Relaxed structures: Al2BiAsTe4

In Al2BiAsTe4, every As atom was replaced by P or Sb. Each began in the structure of Al2BiAsTe4, and the atoms and the lattice relaxed within its symmetry.

Al2BiAsTe4 (P2/m), relaxed in r2SCAN (our DFT code):
{"group": "P2/m", "cell": {"a": 7.225, "b": 4.173, "c": 7.758, "beta": 110.84}, "sites": [["Al", "1a", 0, 0, 0], ["Al", "1e", 0.5, 0.5, 0], ["As", "1g", 0.5, 0, 0.5], ["Bi", "1f", 0, 0.5, 0.5], ["Te", "2m", 0.2466, 0, 0.7898], ["Te", "2n", 0.2684, 0.5, 0.2361]]}

Al2BiAsTe4 (P2/m), relaxed in AM05 (VASP):
{"group": "P2/m", "cell": {"a": 7.128, "b": 4.111, "c": 7.615, "beta": 108.66}, "sites": [["Al", "1a", 0, 0, 0], ["Al", "1e", 0.5, 0.5, 0], ["As", "1g", 0.5, 0, 0.5], ["Bi", "1f", 0, 0.5, 0.5], ["Te", "2m", 0.2638, 0, 0.781], ["Te", "2n", 0.2572, 0.5, 0.234]]}

Al2BiAsTe4 (P2/m), relaxed in BEEF-vdW (VASP):
{"group": "P2/m", "cell": {"a": 7.38, "b": 4.263, "c": 7.689, "beta": 109.72}, "sites": [["Al", "1a", 0, 0, 0], ["Al", "1e", 0.5, 0.5, 0], ["As", "1g", 0.5, 0, 0.5], ["Bi", "1f", 0, 0.5, 0.5], ["Te", "2m", 0.2573, 0, 0.7819], ["Te", "2n", 0.2613, 0.5, 0.2373]]}

Al2BiAsTe4 (P2/m), relaxed in MS2 (VASP):
{"group": "P2/m", "cell": {"a": 7.005, "b": 4.057, "c": 7.941, "beta": 111.7}, "sites": [["Al", "1a", 0, 0, 0], ["Al", "1e", 0.5, 0.5, 0], ["As", "1g", 0.5, 0, 0.5], ["Bi", "1f", 0, 0.5, 0.5], ["Te", "2m", 0.2383, 0, 0.7977], ["Te", "2n", 0.2788, 0.5, 0.2308]]}

Al2BiPTe4 (P2/m), unstable to distortion according to a learned potential, relaxed in PBEsol (our DFT code):
{"group": "P2/m", "cell": {"a": 7.182, "b": 4.096, "c": 7.506, "beta": 109.73}, "sites": [["Al", "1a", 0, 0, 0], ["Al", "1e", 0.5, 0.5, 0], ["Bi", "1f", 0, 0.5, 0.5], ["P", "1g", 0.5, 0, 0.5], ["Te", "2m", 0.259, 0, 0.7826], ["Te", "2n", 0.2714, 0.5, 0.247]]}

Al2BiPTe4 (P2/m), unstable to distortion according to a learned potential, relaxed in BEEF-vdW (VASP):
{"group": "P2/m", "cell": {"a": 7.352, "b": 4.198, "c": 7.706, "beta": 110.82}, "sites": [["Al", "1a", 0, 0, 0], ["Al", "1e", 0.5, 0.5, 0], ["Bi", "1f", 0, 0.5, 0.5], ["P", "1g", 0.5, 0, 0.5], ["Te", "2m", 0.2487, 0, 0.7895], ["Te", "2n", 0.2764, 0.5, 0.2472]]}

Al2BiPTe4 (P2/m), unstable to distortion according to a learned potential, relaxed in LDA (CP2K):
{"group": "P2/m", "cell": {"a": 7.177, "b": 4.103, "c": 7.415, "beta": 109.2}, "sites": [["Al", "1a", 0, 0, 0], ["Al", "1e", 0.5, 0.5, 0], ["Bi", "1f", 0, 0.5, 0.5], ["P", "1g", 0.5, 0, 0.5], ["Te", "2m", 0.2642, 0, 0.7789], ["Te", "2n", 0.2659, 0.5, 0.2436]]}

Al2BiSbTe4 (P2/m), relaxed in PBEsol (our DFT code):
{"group": "P2/m", "cell": {"a": 7.008, "b": 4.032, "c": 8.019, "beta": 106.66}, "sites": [["Al", "1a", 0, 0, 0], ["Al", "1e", 0.5, 0.5, 0], ["Bi", "1f", 0, 0.5, 0.5], ["Sb", "1g", 0.5, 0, 0.5], ["Te", "2m", 0.2657, 0, 0.7885], ["Te", "2n", 0.2386, 0.5, 0.214]]}

Al2BiSbTe4 (P2/m), relaxed in AM05 (VASP):
{"group": "P2/m", "cell": {"a": 6.984, "b": 4.022, "c": 8.05, "beta": 106.57}, "sites": [["Al", "1a", 0, 0, 0], ["Al", "1e", 0.5, 0.5, 0], ["Bi", "1f", 0, 0.5, 0.5], ["Sb", "1g", 0.5, 0, 0.5], ["Te", "2m", 0.2657, 0, 0.7895], ["Te", "2n", 0.2387, 0.5, 0.2131]]}

Al2BiSbTe4 (P2/m), relaxed in BEEF-vdW (VASP):
{"group": "P2/m", "cell": {"a": 7.427, "b": 4.284, "c": 7.866, "beta": 108.42}, "sites": [["Al", "1a", 0, 0, 0], ["Al", "1e", 0.5, 0.5, 0], ["Bi", "1f", 0, 0.5, 0.5], ["Sb", "1g", 0.5, 0, 0.5], ["Te", "2m", 0.2619, 0, 0.781], ["Te", "2n", 0.2436, 0.5, 0.222]]}

Al2BiSbTe4 (P2/m), relaxed in MS2 (VASP):
{"group": "P2/m", "cell": {"a": 6.925, "b": 3.998, "c": 8.077, "beta": 106.52}, "sites": [["Al", "1a", 0, 0, 0], ["Al", "1e", 0.5, 0.5, 0], ["Bi", "1f", 0, 0.5, 0.5], ["Sb", "1g", 0.5, 0, 0.5], ["Te", "2m", 0.2654, 0, 0.7926], ["Te", "2n", 0.2383, 0.5, 0.2101]]}

Al2BiSbTe4 (P2/m), relaxed in LDA (CP2K):
{"group": "P2/m", "cell": {"a": 7.078, "b": 4.073, "c": 7.877, "beta": 107.18}, "sites": [["Al", "1a", 0, 0, 0], ["Al", "1e", 0.5, 0.5, 0], ["Bi", "1f", 0, 0.5, 0.5], ["Sb", "1g", 0.5, 0, 0.5], ["Te", "2m", 0.2654, 0, 0.7875], ["Te", "2n", 0.2389, 0.5, 0.2148]]}

Al2BiSbTe4 (P2/m), held on the lattice of Al2BiAsTe4, relaxed in r2SCAN (our DFT code):
{"group": "P2/m", "cell": {"a": 7.221, "b": 4.171, "c": 7.765, "beta": 110.85}, "sites": [["Al", "1a", 0, 0, 0], ["Al", "1e", 0.5, 0.5, 0], ["Bi", "1f", 0, 0.5, 0.5], ["Sb", "1g", 0.5, 0, 0.5], ["Te", "2m", 0.2502, 0, 0.7887], ["Te", "2n", 0.2533, 0.5, 0.2181]]}

Al2BiSbTe4 (P2/m), held on the lattice of Al2BiAsTe4, relaxed in PBEsol (our DFT code):
{"group": "P2/m", "cell": {"a": 7.149, "b": 4.119, "c": 7.584, "beta": 108.64}, "sites": [["Al", "1a", 0, 0, 0], ["Al", "1e", 0.5, 0.5, 0], ["Bi", "1f", 0, 0.5, 0.5], ["Sb", "1g", 0.5, 0, 0.5], ["Te", "2m", 0.2625, 0, 0.7842], ["Te", "2n", 0.2432, 0.5, 0.2189]]}

Al2BiSbTe4 (P2/m), held on the lattice of Al2BiAsTe4, relaxed in BEEF-vdW (VASP):
{"group": "P2/m", "cell": {"a": 7.38, "b": 4.263, "c": 7.691, "beta": 109.74}, "sites": [["Al", "1a", 0, 0, 0], ["Al", "1e", 0.5, 0.5, 0], ["Bi", "1f", 0, 0.5, 0.5], ["Sb", "1g", 0.5, 0, 0.5], ["Te", "2m", 0.26, 0, 0.7827], ["Te", "2n", 0.2456, 0.5, 0.2212]]}

Al2BiSbTe4 (P2/m), held on the lattice of Al2BiAsTe4, relaxed in LDA (CP2K):
{"group": "P2/m", "cell": {"a": 7.156, "b": 4.115, "c": 7.512, "beta": 108.55}, "sites": [["Al", "1a", 0, 0, 0], ["Al", "1e", 0.5, 0.5, 0], ["Bi", "1f", 0, 0.5, 0.5], ["Sb", "1g", 0.5, 0, 0.5], ["Te", "2m", 0.2633, 0, 0.7842], ["Te", "2n", 0.2421, 0.5, 0.2184]]}
